Relaxed structures: Au(001) on LaScO3(100) (orthorhombic perovskite structure)

The metal film is strained to fit the substrate, and the learned potential PET-MAD placed it. DFT then relaxed the substrate's upper half and the film's two nearest planes, with the rest of the film rigid.

The substrate's slab alone (24 La, 72 O and 24 Sc atoms), relaxed in r2SCAN+rVV10:
120
Lattice="-8.0714 0 0 0 -16.9937 0 0 0 29.8215" pbc="T T F"
O -7.952 -16.102 5.5
O -4.155 -16.102 5.501
O -7.952 -10.438 5.5
O -4.155 -10.438 5.501
O -7.952 -4.773 5.5
O -4.155 -4.773 5.501
O -6.054 -13.656 6.114
O -6.054 -7.992 6.114
O -6.054 -2.327 6.114
La -2.018 -16.884 6.211
La -2.018 -11.22 6.211
La -2.018 -5.555 6.211
Sc -7.97 -14.326 6.434
Sc -4.138 -14.326 6.433
Sc -7.97 -8.661 6.434
Sc -4.138 -8.661 6.433
Sc -7.97 -2.997 6.434
Sc -4.138 -2.997 6.433
O -2.018 -14.537 6.499
La -6.055 -11.359 6.536
O -2.018 -8.872 6.499
La -6.055 -5.694 6.536
O -2.018 -3.208 6.499
La -6.055 -0.03 6.536
O -3.653 -12.528 7.526
O -0.382 -12.528 7.526
O -3.653 -6.863 7.526
O -0.382 -6.863 7.526
O -3.653 -1.199 7.526
O -0.382 -1.199 7.526
O -7.659 -15.276 8.153
O -4.447 -15.275 8.154
O -7.659 -9.612 8.153
O -4.447 -9.61 8.154
O -7.659 -3.947 8.153
O -4.447 -3.946 8.154
La -2.019 -14.06 8.971
La -2.019 -8.396 8.971
La -2.019 -2.731 8.971
O -6.054 -11.895 9.076
O -6.054 -6.23 9.076
O -6.054 -0.566 9.076
Sc -8.049 -11.358 9.234
Sc -4.059 -11.358 9.233
Sc -8.049 -5.694 9.234
Sc -4.059 -5.694 9.233
Sc -8.049 -0.029 9.234
Sc -4.059 -0.029 9.233
O -2.018 -16.464 9.326
O -2.018 -10.8 9.326
O -2.018 -5.135 9.326
La -6.054 -14.22 9.602
La -6.054 -8.556 9.602
La -6.054 -2.891 9.602
O -3.618 -13.004 10.446
O -0.418 -13.004 10.446
O -3.618 -7.339 10.446
O -0.418 -7.339 10.446
O -3.618 -1.675 10.446
O -0.418 -1.675 10.446
O -7.654 -15.836 10.974
O -4.453 -15.836 10.974
O -7.654 -10.171 10.974
O -4.453 -10.171 10.974
O -7.654 -4.507 10.974
O -4.453 -4.507 10.974
La -2.019 -11.388 11.819
La -2.019 -5.723 11.819
La -2.019 -0.059 11.819
O -6.054 -13.632 12.096
O -6.054 -7.968 12.096
O -6.054 -2.303 12.096
Sc -4.013 -14.191 12.186
Sc -0.024 -14.191 12.186
Sc -4.013 -8.526 12.186
Sc -0.024 -8.526 12.186
Sc -4.013 -2.861 12.186
Sc -0.024 -2.862 12.186
O -2.019 -14.727 12.344
O -2.019 -9.062 12.344
O -2.019 -3.398 12.344
La -6.053 -16.892 12.449
La -6.053 -11.228 12.449
La -6.053 -5.563 12.449
O -3.626 -12.443 13.266
O -0.414 -12.445 13.267
O -3.626 -6.778 13.266
O -0.414 -6.78 13.267
O -3.626 -1.114 13.266
O -0.414 -1.115 13.267
O -7.69 -15.361 13.892
O -4.419 -15.361 13.892
O -7.69 -9.697 13.892
O -4.419 -9.696 13.892
O -7.69 -4.032 13.892
O -4.419 -4.032 13.892
La -2.018 -14.191 14.883
O -6.054 -11.704 14.921
La -2.018 -8.527 14.883
O -6.054 -6.039 14.921
La -2.018 -2.862 14.883
O -6.054 -0.374 14.921
Sc -3.935 -11.494 14.986
Sc -0.102 -11.494 14.986
Sc -3.935 -5.83 14.986
Sc -0.102 -5.83 14.986
Sc -3.935 -0.165 14.986
Sc -0.102 -0.165 14.986
La -6.054 -14.052 15.206
La -6.054 -8.388 15.206
La -6.054 -2.723 15.206
O -2.018 -16.489 15.306
O -2.018 -10.824 15.306
O -2.018 -5.16 15.306
O -3.917 -13.271 15.918
O -0.119 -13.271 15.918
O -3.917 -7.606 15.918
O -0.119 -7.606 15.918
O -3.917 -1.942 15.918
O -0.119 -1.942 15.918

The strained film alone (64 Au atoms), relaxed in r2SCAN+rVV10:
64
Lattice="-8.0714 0 0 0 -16.9937 0 0 0 29.8215" pbc="T T F"
Au -4.552 -15.517 18.209
Au -0.517 -15.517 18.209
Au -6.57 -13.393 18.209
Au -2.534 -13.393 18.209
Au -4.552 -11.269 18.209
Au -0.517 -11.269 18.209
Au -6.57 -9.145 18.209
Au -2.534 -9.145 18.209
Au -4.552 -7.021 18.209
Au -0.517 -7.021 18.209
Au -6.57 -4.896 18.209
Au -2.534 -4.896 18.209
Au -4.552 -2.772 18.209
Au -0.517 -2.772 18.209
Au -6.57 -0.648 18.209
Au -2.534 -0.648 18.209
Au -6.569 -15.516 20.198
Au -2.533 -15.516 20.198
Au -4.551 -13.392 20.198
Au -0.515 -13.392 20.198
Au -6.569 -11.267 20.198
Au -2.533 -11.267 20.198
Au -4.551 -9.143 20.198
Au -0.515 -9.143 20.198
Au -6.569 -7.019 20.198
Au -2.533 -7.019 20.198
Au -4.551 -4.895 20.198
Au -0.515 -4.895 20.198
Au -6.569 -2.77 20.198
Au -2.533 -2.77 20.198
Au -4.551 -0.646 20.198
Au -0.515 -0.646 20.198
Au -4.546 -15.511 22.206
Au -0.511 -15.511 22.206
Au -6.564 -13.387 22.206
Au -2.528 -13.387 22.206
Au -4.546 -11.263 22.206
Au -0.511 -11.263 22.206
Au -6.564 -9.138 22.206
Au -2.528 -9.138 22.206
Au -4.546 -7.014 22.206
Au -0.511 -7.014 22.206
Au -6.564 -4.89 22.206
Au -2.528 -4.89 22.206
Au -4.546 -2.766 22.206
Au -0.511 -2.766 22.206
Au -6.564 -0.642 22.206
Au -2.528 -0.642 22.206
Au -6.564 -15.511 24.257
Au -2.529 -15.511 24.257
Au -4.546 -13.387 24.257
Au -0.511 -13.387 24.257
Au -6.564 -11.263 24.257
Au -2.529 -11.263 24.257
Au -4.546 -9.138 24.257
Au -0.511 -9.138 24.257
Au -6.564 -7.014 24.257
Au -2.529 -7.014 24.257
Au -4.546 -4.89 24.257
Au -0.511 -4.89 24.257
Au -6.564 -2.766 24.257
Au -2.529 -2.766 24.257
Au -4.546 -0.642 24.257
Au -0.511 -0.642 24.257
